Relaxed crystal structures

Cs4MgI6 (Im-3m), relaxed in r2SCAN+rVV10:
{"group": "Im-3m", "cell": {"a": 10.702}, "sites": [["Cs", "8c", 0.25, 0.25, 0.25], ["Mg", "2a", 0, 0, 0], ["I", "12e", 0.2805, 0, 0]]}

Cs2SnI6 (Fm-3m), relaxed in r2SCAN+rVV10:
{"group": "Fm-3m", "cell": {"a": 11.614}, "sites": [["Cs", "8c", 0.25, 0.25, 0.25], ["Sn", "4a", 0, 0, 0], ["I", "24e", 0.2474, 0, 0]]}

Cs2PdI6 (Fm-3m), relaxed in r2SCAN+rVV10:
{"group": "Fm-3m", "cell": {"a": 11.288}, "sites": [["Cs", "8c", 0.25, 0.25, 0.25], ["Pd", "4a", 0, 0, 0], ["I", "24e", 0.2398, 0, 0]]}

CsAuI3 (I4/mmm), relaxed in r2SCAN+rVV10:
{"group": "I4/mmm", "cell": {"a": 8.216, "c": 11.991}, "sites": [["Cs", "4d", 0, 0.5, 0.25], ["Au", "2a", 0, 0, 0], ["Au", "2b", 0, 0, 0.5], ["I", "8h", 0.2311, 0.2311, 0], ["I", "4e", 0, 0, 0.2816]]}

Cs2GeI6 (Fm-3m), relaxed in r2SCAN+rVV10:
{"group": "Fm-3m", "cell": {"a": 11.411}, "sites": [["Cs", "8c", 0.25, 0.25, 0.25], ["Ge", "4a", 0, 0, 0], ["I", "24e", 0.2426, 0, 0]]}

Cs2GeI4Br2 (I4/mmm), relaxed in r2SCAN+rVV10:
{"group": "I4/mmm", "cell": {"a": 7.911, "c": 11.189}, "sites": [["Cs", "4d", 0, 0.5, 0.25], ["Ge", "2a", 0, 0, 0], ["I", "8h", 0.2455, 0.2455, 0], ["Br", "4e", 0, 0, 0.2268]]}

Cs2GeI4Cl2 (I4/mmm), relaxed in r2SCAN+rVV10:
{"group": "I4/mmm", "cell": {"a": 7.892, "c": 10.995}, "sites": [["Cs", "4d", 0, 0.5, 0.25], ["Ge", "2a", 0, 0, 0], ["I", "8h", 0.2456, 0.2456, 0], ["Cl", "4e", 0, 0, 0.2141]]}

Cs2PdI5Br (I4mm), relaxed in r2SCAN+rVV10:
{"group": "I4mm", "cell": {"a": 7.878, "c": 11.264}, "sites": [["Cs", "4b", 0, 0.5, 0.25], ["Pd", "2a", 0, 0, 0.0014], ["I", "8c", 0.2426, 0.2426, 0.0005], ["I", "2a", 0, 0, 0.7641], ["Br", "2a", 0, 0, 0.2271]]}

CsSnI3 (Pnma), relaxed in r2SCAN+rVV10:
{"group": "Pnma", "cell": {"a": 8.814, "b": 12.326, "c": 8.383}, "sites": [["Cs", "4c", 0.07, 0.25, 0.9742], ["Sn", "4b", 0, 0, 0.5], ["I", "4c", 0.5019, 0.25, 0.0622], ["I", "8d", 0.3008, 0.0311, 0.6944]]}

Cs2NiI6 (Fm-3m), relaxed in r2SCAN+rVV10:
{"group": "Fm-3m", "cell": {"a": 11.156}, "sites": [["Cs", "8c", 0.25, 0.25, 0.25], ["Ni", "4a", 0, 0, 0], ["I", "24e", 0.2363, 0, 0]]}

Cs2GeI4Br2 (Imm2), relaxed in r2SCAN+rVV10:
{"group": "Imm2", "cell": {"a": 7.988, "b": 11.119, "c": 7.918}, "sites": [["Cs", "4d", 0, 0.2502, 0.5], ["Ge", "2a", 0, 0, 0.0045], ["Br", "4c", 0.223, 0, 0.2287], ["I", "4c", 0.2446, 0, 0.7567], ["I", "4d", 0, 0.2471, 0.0016]]}

Cs2GeI4Br2 (Imm2), relaxed in r2SCAN:
{"group": "Imm2", "cell": {"a": 8.146, "b": 11.36, "c": 8.079}, "sites": [["Cs", "4d", 0, 0.2496, 0.5], ["Ge", "2a", 0, 0, 0.0051], ["Br", "4c", 0.2185, 0, 0.2247], ["I", "4c", 0.241, 0, 0.7615], ["I", "4d", 0, 0.2427, 0.0029]]}
